Relaxed structures: amorphous SiO2/HfO2 with an oxide layer of 75% Yb and 25% B

Each slab has the added oxide between SiO2 below and HfO2 above. Learned potentials melted, quenched and relaxed it. DFT then relaxed only its middle, for up to 12 steps.

A slab (B2Hf24O108Si24Yb6), relaxed in r2SCAN:
164
Lattice="10.5 0 0 0 10.5 0 0 0 29" pbc="T T F"
O 4.413 2.258 5.382
O 3.94 5.146 5.432
O 2.058 3.404 5.571
O 4.41 7.723 5.686
O 2.868 0.084 5.842
O 1.858 6.798 5.841
O 5.436 10.142 5.773
Si 3.628 3.621 5.916
O 9.622 7.086 5.89
O 7.02 7.79 6.048
Si 4.308 0.776 6.13
O 0.536 1.276 6.079
Si 3.434 6.524 6.168
Si 5.616 8.594 6.337
O 0.703 9.109 6.26
O 10.113 3.799 6.411
Si 0.883 2.815 6.5
O 7.891 5.193 6.52
Si 0.564 7.515 6.518
Si 8.194 6.815 6.641
Si 1.424 10.497 6.579
O 8.135 2.381 7.232
Si 8.693 3.921 7.185
O 3.928 3.719 7.505
O 4.317 1.161 7.722
O 3.536 6.479 7.778
O 1.507 2.741 8.016
O 5.439 8.671 7.954
O 0.491 7.145 8.114
O 1.609 0.13 8.201
O 8.406 7.182 8.222
O 6.822 0.281 8.25
Si 7.302 1.797 8.516
Si 4.563 2.6 8.459
O 6.127 2.892 8.557
O 8.848 4.271 8.745
Si 1.221 1.483 9.003
Si 6.03 9.64 9.104
Si 9.74 7.282 9.16
Si 3.462 6.102 9.335
O 10.204 1.589 9.439
O 4.692 5.173 9.779
O 2.094 5.355 9.924
O 4.753 10.317 9.915
O 7.753 1.898 10.039
O 4.175 2.877 10.018
O 3.582 7.537 10.052
O 9.58 8.585 10.059
O 2.289 1.297 10.236
O 9.982 5.901 10.233
O 7.111 9.197 10.244
Si 8.833 4.613 10.303
B 4.748 4.024 10.542
Si 9.205 1.801 10.667
O 7.497 5.312 10.766
Si 3.527 0.357 10.93
Si 1.048 5.846 11.077
Si 8.501 9.281 11.092
O 9.415 3.357 11.212
O 1.188 7.447 11.157
Si 2.715 7.99 11.342
O 9.173 0.373 11.436
O 2.636 9.554 11.353
O 5.401 4.059 11.726
Si 6.537 5.205 12.13
O 4.152 0.824 12.312
O 5.845 6.642 12.374
O 0.898 5.108 12.453
O 3.224 7.108 12.599
O 8.517 8.807 12.589
O 7.482 4.678 13.27
Si 4.661 7.039 13.456
O 1.041 10.118 13.742
Yb 9.329 10.456 13.699
O 7.91 1.52 13.868
O 10.481 2.099 13.989
O 4.823 8.517 14.042
Yb 4.439 0.167 14.278
Yb 8.913 3.576 14.255
O 4.427 5.627 14.297
O 5.442 2.237 14.392
Yb 1.32 5.838 14.471
B 1.634 9.177 14.589
O 1.356 7.892 14.657
O 2.983 2.041 14.805
Hf 4.178 3.694 14.998
Hf 1.244 1.206 15.131
Si 6.845 1.772 15.073
O 10.073 5.021 15.283
O 2.53 9.892 15.462
O 6.394 0.273 15.645
O 9.946 0.004 15.714
O 7.455 3.088 15.842
O 2.456 4.533 15.751
O 4.804 3.699 16.85
O 1.183 1.233 17.262
O 7.763 6.29 17.329
Yb 9.823 5.296 17.358
O 1.323 6.418 17.357
O 4.723 8.846 17.379
O 4.605 0.879 17.513
O 7.97 1.038 17.576
O 4.591 6.01 17.649
Hf 9.73 10.428 17.61
Hf 2.773 4.961 17.701
Yb 2.866 10.026 17.682
Hf 6.296 10.122 17.706
Hf 6.386 4.827 17.752
O 8.316 9.029 17.822
O 0.776 3.955 18.158
O 0.677 9.175 18.178
O 8.39 3.973 18.261
O 3.028 3.376 18.934
Hf 4.567 2.129 19.006
Hf 1.243 2.27 19.003
Hf 7.913 7.429 18.977
Hf 1.227 7.48 19.05
Hf 4.621 7.537 18.964
Hf 7.925 2.28 19.07
O 6.143 3.374 19.119
O 2.928 8.581 19.222
O 9.81 6.573 19.344
O 6.309 8.655 19.259
O 9.869 1.245 19.379
O 2.807 0.916 19.496
O 6.297 0.852 19.494
O 2.776 6.087 19.519
O 6.365 6.077 19.487
O 1.073 2.094 21.136
O 4.574 2.092 21.134
O 8.075 2.092 21.134
O 1.073 7.345 21.144
O 4.573 7.343 21.139
O 8.078 7.342 21.142
O 1.076 4.819 21.336
O 4.574 4.818 21.335
O 8.077 4.817 21.334
O 1.076 10.067 21.333
O 4.576 10.066 21.331
O 8.079 10.065 21.334
Hf 2.826 0.681 21.619
Hf 6.328 0.68 21.618
Hf 9.827 0.681 21.62
Hf 2.825 5.933 21.627
Hf 6.327 5.931 21.625
Hf 9.826 5.933 21.628
Hf 1.075 3.345 22.722
Hf 4.575 3.343 22.72
Hf 8.076 3.343 22.72
Hf 1.076 8.598 22.726
Hf 4.576 8.596 22.723
Hf 8.078 8.595 22.724
O 9.823 2.049 23.093
O 2.828 2.05 23.09
O 6.326 2.051 23.088
O 2.824 4.491 23.15
O 6.326 4.491 23.148
O 9.826 4.49 23.15
O 2.831 7.302 23.099
O 6.323 7.303 23.093
O 9.824 7.3 23.102
O 2.825 9.744 23.146
O 6.327 9.743 23.145
O 9.828 9.742 23.149

A slab (B2Hf24O108Si24Yb6), relaxed in r2SCAN:
164
Lattice="10.5 0 0 0 10.5 0 0 0 29" pbc="T T F"
O 0.461 9.756 5.181
O 0.655 1.933 5.286
O 9.621 7.134 5.376
O 3.019 0.403 5.613
O 9.746 4.379 5.68
Si 1.363 0.512 5.79
Si 9.87 8.713 5.874
O 8.379 9.39 5.864
Si 10.28 2.947 6.271
Si 9.252 5.818 6.324
O 5.738 10.232 6.293
O 7.651 5.815 6.729
O 3.642 8.702 6.731
Si 4.124 10.233 6.671
O 8.962 2.128 6.809
O 4.944 6.432 6.807
Si 7.14 9.61 6.921
O 2.16 6.698 7.27
O 0.056 8.493 7.327
O 1.25 0.537 7.406
Si 3.674 7.267 7.442
Si 6.43 6.566 7.522
O 0.745 3.134 7.586
O 6.796 8.162 7.585
O 10.139 5.967 7.68
Si 0.728 7.141 7.922
O 7.773 0.113 8.035
O 4.055 0.388 8.164
Si 8.644 1.46 8.261
Si 0.999 1.764 8.443
O 6.143 5.999 9.043
O 3.961 7.389 9.037
O 10.04 1.35 9.091
O 7.72 2.533 9.082
O 2.147 1.686 9.543
O 1.046 7.175 9.504
Si 3.694 1.163 9.552
O 4.533 2.527 9.691
Si 4.876 6.434 9.942
O 4.119 5.08 10.336
Si 7.646 2.999 10.619
O 3.98 0.277 10.896
Si 4.668 3.644 10.866
O 8.79 4.033 11.045
Si 0.426 7.041 10.981
O 9.52 7.799 11.006
O 6.283 3.722 11.067
O 5.355 7.322 11.193
O 7.881 1.611 11.474
O 0.237 5.521 11.597
O 1.503 7.67 12.052
O 3.942 3.377 12.257
Si 9.461 4.808 12.293
Si 4.273 0.245 12.499
Si 4.976 7.569 12.742
Yb 8.49 8.065 12.718
Si 7.27 1 12.805
O 5.663 1.101 12.872
O 4.711 9.187 12.943
O 8.508 5.873 13.081
O 7.624 9.981 13.147
O 9.83 3.643 13.409
O 4.074 6.418 13.37
O 6.42 7.507 13.52
O 3.188 0.657 13.555
Si 1.213 7.823 13.635
O 10.221 8.554 13.887
Yb 4.059 4.385 14.022
O 7.899 1.852 14.113
O 2.253 8.692 14.411
Si 9.384 2.551 14.48
O 6.139 4.122 14.5
O 0.765 6.491 14.534
O 0.099 1.514 14.725
Yb 7.08 5.947 14.849
Yb 6.498 9.251 14.941
O 4.164 2.521 15.319
O 8.106 7.991 15.286
Yb 3.27 10.116 15.375
B 0.126 0.549 15.719
Hf 9.98 7.454 15.693
O 4.702 8.333 15.695
Yb 6.355 2.483 15.8
O 8.902 3.146 15.94
B 4.206 7.07 15.948
O 8.969 5.715 15.976
O 5.636 0.366 16.128
O 5.143 6.019 16.087
O 9.431 0.066 16.184
O 2.894 6.814 16.195
O 1.326 0.156 16.305
O 2.379 4.185 16.278
Si 3.442 3.046 16.636
Si 9.014 4.451 16.972
O 4.67 3.682 17.545
O 0.469 7.248 17.499
Hf 1.957 5.744 17.586
O 3.104 1.865 17.719
O 7.502 4.307 17.656
O 7.117 1.729 17.838
O 10.431 4.521 17.765
O 6.958 6.931 17.817
O 3.6 9.824 17.897
Hf 8.902 0.555 18.087
O 0.13 1.78 18.115
Hf 5.554 0.149 18.21
Hf 5.6 5.558 18.177
O 7.415 9.67 18.255
Hf 1.722 0.306 18.4
O 3.765 6.408 18.386
O 10.315 9.764 18.678
O 2.173 4.152 19.106
Hf 0.333 3.222 19.441
Hf 7.131 7.996 19.419
Hf 3.819 2.976 19.483
Hf 7.354 3.028 19.502
Hf 0.275 7.979 19.455
Hf 3.658 8.143 19.451
O 5.383 9.189 19.589
O 5.584 4.095 19.723
O 1.977 9.247 19.695
O 5.264 1.465 19.755
O 9.018 3.965 19.819
O 1.82 6.737 19.84
O 8.699 1.39 19.936
O 8.962 7.196 19.887
O 1.999 1.639 19.952
O 5.572 6.737 19.959
O 0.194 7.957 21.55
O 0.192 2.704 21.556
O 3.689 2.705 21.553
O 7.19 2.706 21.554
O 3.692 7.955 21.552
O 7.194 7.957 21.551
O 3.691 0.178 21.747
O 7.193 0.18 21.748
O 3.692 5.429 21.749
O 7.189 5.428 21.748
O 0.191 0.177 21.75
O 0.188 5.428 21.75
Hf 1.941 1.292 22.038
Hf 5.442 1.293 22.036
Hf 8.943 1.294 22.039
Hf 1.94 6.542 22.034
Hf 5.441 6.544 22.035
Hf 8.939 6.542 22.036
Hf 0.19 3.956 23.14
Hf 3.69 3.956 23.138
Hf 7.188 3.956 23.138
Hf 0.191 9.204 23.137
Hf 3.691 9.206 23.136
Hf 7.192 9.207 23.136
O 1.941 2.66 23.511
O 5.44 2.66 23.508
O 8.942 2.661 23.511
O 1.94 7.91 23.505
O 5.443 7.912 23.506
O 8.941 7.911 23.507
O 1.94 5.102 23.561
O 5.44 5.102 23.563
O 8.937 5.102 23.564
O 1.942 10.351 23.564
O 5.44 10.352 23.56
O 8.94 10.353 23.565

A slab (B2Hf24O108Si24Yb6), relaxed in r2SCAN:
164
Lattice="10.5 0 0 0 10.5 0 0 0 29" pbc="T T F"
O 3.448 8.718 5.157
O 0.634 7.739 5.311
O 6.03 9.548 5.287
O 8.596 8.468 5.645
O 4.009 0.845 5.753
O 7.993 0.663 5.918
Si 2.166 7.961 5.883
Si 4.506 9.771 5.868
O 9.42 3.087 6.037
O 9.349 5.873 6.128
O 2.666 6.396 6.109
Si 7.485 9.611 6.059
O 3.148 3.468 6.22
Si 9.773 7.464 6.201
O 10.472 0.589 6.303
Si 9.185 1.55 6.596
Si 3.411 1.947 6.816
Si 9.834 4.478 6.842
Si 2.521 4.906 6.817
O 0.948 4.583 6.991
O 1.863 9.152 6.997
Si 1.078 0.036 7.358
O 2.069 1.305 7.474
O 4.611 9.432 7.466
O 7.209 9.273 7.622
O 10.144 7.732 7.778
O 4.399 2.02 8.113
O 8.902 1.745 8.196
O 3.348 5.159 8.174
O 9.188 4.302 8.33
Si 5.838 8.989 8.42
O 0.243 10.16 8.698
O 5.655 7.423 8.809
Si 9.912 8.787 9.075
Si 9.178 2.97 9.249
Si 4.233 2.072 9.723
Si 3.654 4.911 9.721
O 8.553 9.459 9.651
O 5.999 9.831 9.808
O 5.228 5.223 9.986
O 0.032 2.554 10.05
O 3.358 3.37 10.084
O 7.798 6.395 10.1
Si 6.158 6.546 10.117
O 5.706 2.259 10.234
O 8.039 3.37 10.311
O 10.168 7.78 10.331
O 2.542 5.74 10.539
O 3.537 0.886 10.601
Si 7.406 10.002 10.633
O 10.29 5.326 10.796
Si 9.227 6.56 10.905
O 7.706 0.998 11.122
Si 6.989 2.455 11.136
Si 1.294 5.328 11.49
Si 0.462 2.494 11.615
O 5.803 7.169 11.579
O 1.329 1.147 11.997
O 1.411 3.768 11.965
O 7.371 9.224 12.036
Si 2.894 0.749 12.079
O 8.866 6.674 12.508
O 9.692 2.354 12.589
O 6.683 3.103 12.555
O 3.013 9.705 12.571
O 1.341 6.419 12.657
O 4.732 5.258 13.018
Si 5.234 6.74 13.051
O 3.641 1.611 13.305
O 4.051 7.78 13.436
B 3.924 9.123 13.418
O 9.895 8.88 13.535
Yb 8.37 3.708 13.641
Hf 7.942 8.307 13.627
Hf 0.072 6.996 14.001
Yb 9.705 0.605 14.098
O 10.239 4.729 14.148
O 6.437 6.958 14.207
O 4.69 9.896 14.276
Yb 4.38 3.818 14.376
O 2.343 4.265 14.643
Si 4.171 0.869 14.741
O 8.299 1.986 14.83
O 0.641 2.165 15.017
Si 0.83 3.787 14.95
O 7.711 9.683 15.052
O 8.869 7.119 15.244
O 5.278 1.933 15.26
O 7.21 4.307 15.454
O 1.104 7.342 15.633
O 2.942 0.704 15.757
O 10.239 10.348 15.957
O 4.418 4.952 16.14
Hf 7.367 6.123 16.142
Hf 7.096 2.307 16.379
O 0.679 4.402 16.448
Yb 2.391 5.83 16.394
B 7.625 9.831 16.418
Hf 1.202 0.842 16.692
O 7.048 0.418 16.992
Yb 10.16 7.94 17.283
O 8.049 8.879 17.344
O 8.851 5.838 17.551
O 8.636 2.778 17.798
O 6.461 6.332 17.887
O 1.189 9.599 17.865
O 0.993 2.415 17.989
O 6.048 2.975 17.991
O 0.785 6.142 18.14
Hf 10.184 4.24 18.233
Yb 4.949 4.85 18.21
O 3.438 6.515 18.196
O 3.292 0.858 19.027
O 3.323 4.153 19.335
Hf 7.409 2.853 19.473
Hf 7.78 6.218 19.474
O 8.961 7.923 19.46
Hf 7.568 9.395 19.471
Hf 2.278 2.494 19.553
Hf 2.143 6.041 19.562
Hf 2.121 9.837 19.572
O 8.793 4.453 19.729
O 6.978 0.854 19.913
O 0.923 4.277 19.968
O 6.307 4.546 20.033
O 6.397 7.966 20.002
O 0.981 0.836 20.127
O 1.5 7.914 20.076
O 2.335 2.649 21.669
O 7.584 2.639 21.67
O 2.337 6.138 21.664
O 7.586 6.141 21.667
O 2.337 9.641 21.668
O 7.587 9.635 21.669
O 5.059 2.639 21.863
O 10.307 2.644 21.86
O 5.061 6.139 21.86
O 10.31 6.141 21.857
O 5.061 9.638 21.86
O 10.312 9.644 21.862
Hf 0.928 7.89 22.148
Hf 0.925 0.894 22.152
Hf 6.176 0.888 22.153
Hf 0.928 4.393 22.15
Hf 6.176 4.39 22.152
Hf 6.179 7.888 22.153
Hf 3.592 6.138 23.248
Hf 8.844 6.139 23.25
Hf 3.591 2.64 23.251
Hf 8.841 2.641 23.253
Hf 3.592 9.637 23.25
Hf 8.842 9.639 23.251
O 2.299 0.896 23.622
O 7.548 0.89 23.623
O 2.3 4.396 23.625
O 7.551 4.393 23.623
O 2.3 7.89 23.619
O 7.551 7.89 23.626
O 4.739 0.887 23.675
O 9.989 0.892 23.678
O 4.741 4.389 23.676
O 9.992 4.391 23.676
O 4.741 7.888 23.676
O 9.992 7.889 23.672

A slab (B2Hf24O108Si24Yb6), relaxed in r2SCAN:
164
Lattice="10.5 0 0 0 10.5 0 0 0 29" pbc="T T F"
O 6.463 9.793 5.332
O 0.962 0.732 5.385
O 8.982 10.395 5.393
O 3.79 0.089 5.614
O 9.45 2.54 5.634
O 8.366 7.775 5.57
O 7.145 3.904 5.713
O 9.337 5.275 5.943
Si 7.912 9.303 5.911
Si 9.97 1.032 5.993
O 4.889 5.607 6.016
O 4.597 8.189 6.06
Si 2.286 0.317 6.25
Si 5.062 9.721 6.17
O 4.737 3.018 6.256
Si 8.681 3.822 6.281
Si 5.747 4.28 6.447
Si 9.066 6.73 6.625
Si 4.341 6.861 6.921
O 0.046 7.358 6.955
O 1.889 9.407 6.961
O 2.49 1.681 7.123
O 2.732 6.909 7.266
Si 3.699 2.698 7.446
Si 1.471 7.931 7.518
O 7.829 9.237 7.545
O 9.979 0.842 7.609
O 5.452 10.163 7.709
O 8.748 3.639 7.901
O 8.011 6.479 7.884
O 3.157 4.156 7.986
O 6.177 4.528 7.998
O 5.326 6.929 8.23
O 0.675 4.201 8.625
Si 6.609 5.971 8.605
Si 6.807 9.943 8.599
O 4.516 2.015 8.665
O 7.769 0.678 9.108
Si 9.4 0.846 9.119
O 1.165 8.086 9.097
Si 9.729 3.719 9.162
Si 2.16 4.239 9.259
O 9.752 2.256 9.833
O 10.253 10.239 9.912
O 6.389 9.174 9.951
O 2.499 2.894 10.108
Si 4.076 2.373 10.185
O 6.653 5.72 10.201
O 9.303 4.801 10.275
O 2.45 5.47 10.282
Si 0.498 8.875 10.333
O 4.914 3.697 10.738
O 9.754 7.999 10.945
Si 6.118 4.652 11.334
O 1.777 9.161 11.302
O 4.129 1.365 11.4
Si 6.109 9.167 11.547
O 7.299 3.636 11.83
Si 9.586 5.031 11.836
O 4.553 8.773 11.798
Si 2.19 5.628 11.889
O 0.568 5.615 12.063
O 7.243 8.161 12.198
O 6.492 0.04 12.29
Si 8.848 7.794 12.281
Si 2.976 8.631 12.264
O 2.791 7.012 12.444
O 8.594 6.157 12.466
O 5.526 5.361 12.636
O 9.52 3.677 12.751
O 2.61 4.443 12.89
Yb 4.006 2.769 12.972
B 8.01 3.312 13.039
O 8.008 1.881 13.389
O 9.711 8.366 13.495
Si 6.719 0.879 13.639
O 2.763 9.207 13.747
O 5.408 1.698 14.086
O 2.366 2.076 14.077
Yb 0.85 3.607 14.092
O 7.647 4.016 14.267
Yb 6.805 5.966 14.273
O 7.15 0.114 15.024
O 0.039 5.546 14.991
Yb 2.269 0.326 15.192
O 8.177 7.095 15.316
Hf 9.998 7.62 15.334
Yb 3.484 7.804 15.386
O 10.448 2.343 15.455
Yb 8.31 2.429 15.609
O 5.183 6.513 15.611
O 0.636 9.457 15.746
O 4.133 9.829 15.819
B 1.061 5.588 15.944
O 1.632 6.833 15.984
Hf 5.756 0.253 16.551
O 1.375 4.415 16.603
O 6.502 2.152 16.685
O 9.057 3.837 17.244
O 1.556 1.008 17.28
O 9.582 8.194 17.371
O 9.346 1.094 17.459
O 4.271 1.348 17.533
Hf 0.297 2.775 17.458
O 3.77 7.754 17.466
O 4.028 4.551 17.597
Hf 0.091 9.963 17.589
Hf 5.236 6.339 17.663
O 6.564 4.798 17.983
Hf 5.361 3.073 18.065
O 6.859 10.299 18.14
O 6.647 7.525 18.308
O 1.663 2.93 18.942
O 1.542 9.563 18.883
Hf 2.915 0.951 18.979
Hf 8.232 4.333 18.998
O 1.643 6.312 19.035
Hf 8.362 7.949 18.965
Hf 8.084 1.047 19.081
Hf 2.682 4.662 19.1
Hf 2.766 7.974 19.14
O 6.909 2.676 19.323
O 9.482 2.718 19.511
O 9.078 6.162 19.466
O 9.274 9.802 19.48
O 4.094 2.73 19.612
O 4.205 6.257 19.563
O 3.971 9.803 19.564
O 2.932 0.993 21.179
O 8.185 0.999 21.165
O 2.933 4.483 21.186
O 8.185 4.495 21.165
O 2.935 7.981 21.178
O 8.187 7.993 21.162
O 0.21 0.995 21.375
O 5.455 0.995 21.363
O 0.21 4.493 21.378
O 5.457 4.493 21.368
O 0.213 7.996 21.369
O 5.459 7.991 21.359
Hf 4.338 2.743 21.665
Hf 9.594 2.745 21.657
Hf 4.34 6.241 21.664
Hf 9.596 6.245 21.653
Hf 4.342 9.741 21.656
Hf 9.597 9.745 21.654
Hf 6.926 0.996 22.748
Hf 6.928 7.995 22.745
Hf 1.677 0.991 22.766
Hf 1.675 4.49 22.77
Hf 6.929 4.496 22.75
Hf 1.677 7.99 22.764
O 2.968 2.735 23.143
O 8.216 2.749 23.122
O 2.968 6.24 23.138
O 8.217 6.249 23.117
O 2.969 9.736 23.127
O 8.216 9.746 23.115
O 0.525 2.742 23.194
O 5.777 2.745 23.184
O 0.525 6.245 23.19
O 5.777 6.248 23.184
O 0.526 9.743 23.191
O 5.777 9.745 23.177

A slab (B2Hf24O108Si24Yb6), relaxed in r2SCAN:
164
Lattice="10.5 0 0 0 10.5 0 0 0 29" pbc="T T F"
O 3.967 4.629 5.182
O 3.258 1.998 5.418
O 1.226 3.705 5.474
O 4.621 7.228 5.515
Si 2.859 3.557 5.777
O 6.643 5.344 5.845
Si 5.016 5.669 5.929
O 9.648 1.973 6.246
O 9.304 4.615 6.225
O 6.356 9.007 6.18
O 3.869 9.921 6.234
O 8.404 7.239 6.283
Si 4.815 8.59 6.449
O 8.76 9.915 6.407
Si 10.417 3.417 6.456
Si 8.084 5.656 6.61
Si 3.644 0.997 6.664
Si 7.81 8.662 6.812
Si 8.967 0.831 7.194
O 5.014 1.647 7.253
O 2.965 3.715 7.389
O 4.716 5.544 7.507
O 2.458 1.23 7.806
O 7.546 1.38 7.753
O 0.539 3.223 7.975
O 4.599 8.04 7.979
O 8.011 5.58 8.239
O 2.336 6.853 8.163
Si 2.073 2.758 8.341
Si 6.07 1.26 8.4
Si 3.93 6.607 8.405
O 7.625 8.585 8.445
O 9.85 0.458 8.489
O 5.637 10.237 8.768
O 10.43 6.488 8.963
O 0.984 8.976 9.054
Si 1.221 7.401 9.207
Si 9.016 5.834 9.484
O 6.099 2.347 9.579
Si 6.567 9.149 9.583
Si 0.236 10.278 9.649
O 2.611 3.139 9.794
O 4.009 6.065 9.934
O 1.244 0.844 10.356
O 9.286 4.484 10.35
O 5.589 8.164 10.439
O 8.193 6.801 10.506
O 1.741 7.158 10.735
O 7.422 9.842 10.787
O 9.909 9.715 10.898
Si 6.025 2.562 11.178
Si 3.039 6.343 11.207
Si 3.163 3.465 11.25
O 4.754 3.578 11.434
O 5.503 1.149 11.716
O 7.43 3.188 11.729
O 2.534 4.891 11.794
Si 8.633 9.625 11.847
O 3.229 10.444 11.802
Si 1.875 0.822 11.875
Si 8.859 4.023 11.874
Si 5.3 7.929 12.032
Si 7.993 6.815 12.116
O 2.385 2.403 12.222
O 3.885 7.16 12.305
O 6.446 6.929 12.596
O 8.707 8.178 12.598
Si 4.594 0.241 12.706
O 10.066 3.377 12.677
O 8.538 5.427 12.723
O 5.339 9.296 12.858
O 0.832 0.416 12.998
O 8.626 0.164 13.079
Yb 1.348 3.868 13.784
B 7.964 1.044 13.941
O 6.696 1.422 13.932
O 4.112 0.836 14.078
O 3.378 4.397 14.474
O 5.776 4.669 14.611
Hf 0.091 0.633 14.843
O 1.076 5.746 14.828
O 8.786 1.585 14.937
B 4.606 4.007 14.895
O 1.263 2.201 15.106
Yb 6.95 2.911 15.435
O 1.678 10.039 15.495
Yb 3.116 1.228 15.803
O 4.747 2.977 15.829
Yb 2.996 6.216 15.757
Yb 6.53 6.393 15.794
O 8.322 7.508 15.762
O 8.412 4.429 16.031
Yb 9.853 6.03 15.979
O 4.748 7.54 15.951
O 9.884 9.919 16.494
Hf 1.293 9.109 17.215
O 6.618 10.032 17.276
O 6.229 4.994 17.438
O 2.522 7.502 17.419
O 3.337 10.079 17.38
O 3.329 5.025 17.48
Hf 8.383 8.827 17.479
O 9.995 2.204 17.57
O 6.798 2.426 17.594
O 10.232 7.662 17.586
O 3.276 2.203 17.727
O 6.686 7.546 17.723
Hf 4.999 8.868 17.66
O 10.302 4.995 17.83
Hf 8.709 3.625 17.945
Hf 4.783 3.596 18.028
O 1.247 10.221 18.841
O 8.538 10.313 18.938
Hf 6.738 0.895 19.015
Hf 3.151 0.872 19.142
Hf 10.21 1.09 19.148
Hf 3.171 6.3 19.073
Hf 6.549 6.111 19.154
Hf 9.998 6.397 19.205
O 5.015 10.273 19.241
O 8.265 5.073 19.314
O 4.707 7.577 19.346
O 4.813 5.005 19.533
O 8.404 7.616 19.54
O 4.965 2.266 19.597
O 8.42 2.297 19.634
O 1.433 2.103 19.704
O 1.377 7.071 19.685
O 10.135 1.067 21.25
O 3.139 1.068 21.255
O 6.636 1.07 21.253
O 3.139 6.318 21.253
O 6.632 6.318 21.255
O 10.137 6.317 21.25
O 3.14 3.595 21.446
O 6.634 3.596 21.447
O 10.139 3.593 21.445
O 3.14 8.845 21.446
O 6.635 8.846 21.445
O 10.137 8.845 21.445
Hf 1.389 2.479 21.733
Hf 4.887 2.478 21.737
Hf 8.386 2.479 21.735
Hf 1.387 7.73 21.732
Hf 4.888 7.728 21.736
Hf 8.386 7.73 21.734
Hf 3.139 5.064 22.837
Hf 6.636 5.064 22.839
Hf 10.139 5.065 22.834
Hf 3.14 10.314 22.837
Hf 6.638 10.315 22.837
Hf 10.138 10.317 22.834
O 1.384 1.11 23.207
O 4.891 1.109 23.213
O 8.389 1.109 23.209
O 1.385 6.359 23.203
O 4.887 6.357 23.211
O 8.389 6.356 23.204
O 1.39 3.917 23.26
O 4.886 3.914 23.268
O 8.387 3.915 23.261
O 1.39 9.169 23.258
O 4.888 9.166 23.264
O 8.386 9.167 23.26

A slab (B2Hf24O108Si24Yb6), relaxed in r2SCAN:
164
Lattice="10.5 0 0 0 10.5 0 0 0 29" pbc="T T F"
O 2.502 4.258 5.081
O 5.231 5.897 5.303
O 10.445 3.09 5.499
Si 3.899 4.96 5.731
O 7.493 2.953 5.925
O 7.966 6.501 5.96
Si 1.437 3.488 6.094
O 4.702 3.563 6.058
Si 9.06 3.06 6.44
Si 6.396 6.218 6.447
O 0.376 6.528 6.473
O 3.147 6.063 6.703
O 2.119 2.193 6.758
Si 6.14 3.351 6.807
Si 9.309 6.097 6.843
O 9.16 4.525 7.084
O 5.918 7.503 7.303
O 6.425 4.864 7.384
Si 1.668 5.991 7.393
O 9.197 1.808 7.473
O 1.319 4.409 7.454
O 5.834 2.175 7.877
O 5.696 10.062 8.041
O 3.481 0.656 8.123
Si 2.323 1.757 8.311
O 9.209 6.753 8.291
O 10.485 9.131 8.442
Si 5.029 0.92 8.541
Si 6.169 8.598 8.462
O 7.749 8.847 8.654
O 0.892 1.212 8.832
O 1.892 6.64 8.873
Si 9.854 1.72 8.956
Si 9.189 8.213 8.965
O 2.981 2.905 9.214
O 9.711 3.108 9.748
O 5.434 7.875 9.698
O 9.366 0.503 9.891
Si 0.084 9.88 9.909
O 4.922 0.967 10.144
Si 1.625 5.969 10.353
O 0.075 5.431 10.492
Si 3.589 3.507 10.625
O 5.206 3.888 10.566
O 9.654 8.555 10.567
O 2.773 4.908 10.673
Si 9.482 4.263 10.874
O 7.861 4.634 10.899
O 1.194 10.122 11.058
Si 5.38 8.104 11.271
Yb 3.388 0.456 11.518
O 7.13 2.241 11.546
Si 6.552 3.779 11.462
O 1.893 7.118 11.485
O 6.891 8.588 11.712
O 3.2 2.532 11.812
O 4.276 9.098 11.782
O 5.213 6.744 12.204
O 9.837 3.787 12.38
Yb 10.239 9.479 12.741
O 9.327 1.016 12.754
Si 7.745 1.426 12.783
O 6.15 4.186 13
Si 2.011 6.913 13.084
O 6.821 0.18 13.239
Si 7.047 9.087 13.229
O 1.863 5.356 13.469
O 0.832 7.841 13.683
O 3.349 0.271 13.759
Si 4.939 7.14 13.756
O 8.483 8.633 13.812
O 3.351 7.425 13.905
Hf 9.986 2.803 14.044
O 7.784 2.447 14.051
O 5.952 8.363 14.247
O 3.904 3.866 14.401
Si 5.438 4.356 14.433
O 0.53 10.323 14.547
O 1.352 3.064 14.585
Si 2.362 4.322 14.629
O 5.446 5.97 14.761
B 3.103 10.15 14.804
O 9.507 1.36 15.645
O 9.248 3.924 15.583
B 0.05 0.449 15.674
O 6.199 3.759 15.748
Yb 0.838 8.37 15.763
Yb 8.156 7.686 15.897
O 2.864 9.502 15.889
Hf 7.628 2.315 16.04
O 2.301 5.134 16.049
O 10.024 6.598 16.153
O 9.465 9.207 16.3
O 6.521 0.775 16.573
O 0.743 0.291 16.856
Hf 9.558 5.009 17.23
O 7.769 6.097 17.402
O 7.907 3.412 17.808
O 4.326 6.268 17.833
O 4.282 3.61 17.898
Yb 6.044 4.917 17.921
O 7.672 8.645 17.885
O 0.779 4.003 18.026
Hf 2.763 4.9 17.95
O 0.926 8.471 17.966
O 4.511 9.175 18.088
Yb 2.475 10.052 18.119
Hf 9.729 9.939 18.205
Hf 6.291 10.146 18.212
O 8.217 0.659 18.655
O 2.811 1.43 18.896
O 9.679 6.249 19.16
O 0.382 0.66 19.267
O 5.865 1.183 19.407
O 2.401 6.296 19.372
Hf 7.848 7.341 19.44
Hf 4.409 7.594 19.398
Hf 7.762 2.381 19.545
Hf 0.94 2.512 19.479
Hf 4.337 2.471 19.529
O 6.151 6.361 19.578
Hf 0.798 7.38 19.606
O 6.153 3.655 19.922
O 9.566 8.757 19.926
O 9.568 3.247 19.998
O 2.63 3.686 19.995
O 2.637 8.809 19.976
O 6.199 8.848 19.99
O 0.867 2.405 21.609
O 4.365 2.405 21.61
O 7.867 2.407 21.609
O 0.868 7.655 21.611
O 4.366 7.655 21.612
O 7.87 7.656 21.611
O 0.873 4.932 21.806
O 4.372 4.931 21.806
O 7.872 4.934 21.803
O 0.871 10.181 21.805
O 4.371 10.181 21.806
O 7.871 10.182 21.803
Hf 2.621 3.817 22.095
Hf 6.122 3.818 22.093
Hf 9.622 3.819 22.093
Hf 2.62 9.067 22.097
Hf 6.121 9.069 22.095
Hf 9.621 9.068 22.096
Hf 0.871 1.154 23.193
Hf 4.372 1.154 23.194
Hf 7.872 1.154 23.192
Hf 0.873 6.403 23.196
Hf 4.373 6.402 23.196
Hf 7.873 6.403 23.195
O 2.622 0.005 23.62
O 6.123 0.007 23.619
O 9.621 0.006 23.619
O 2.618 2.447 23.568
O 6.119 2.448 23.564
O 9.618 2.448 23.565
O 2.624 5.255 23.621
O 6.124 5.256 23.619
O 9.622 5.256 23.619
O 2.618 7.696 23.571
O 6.119 7.697 23.567
O 9.621 7.698 23.569
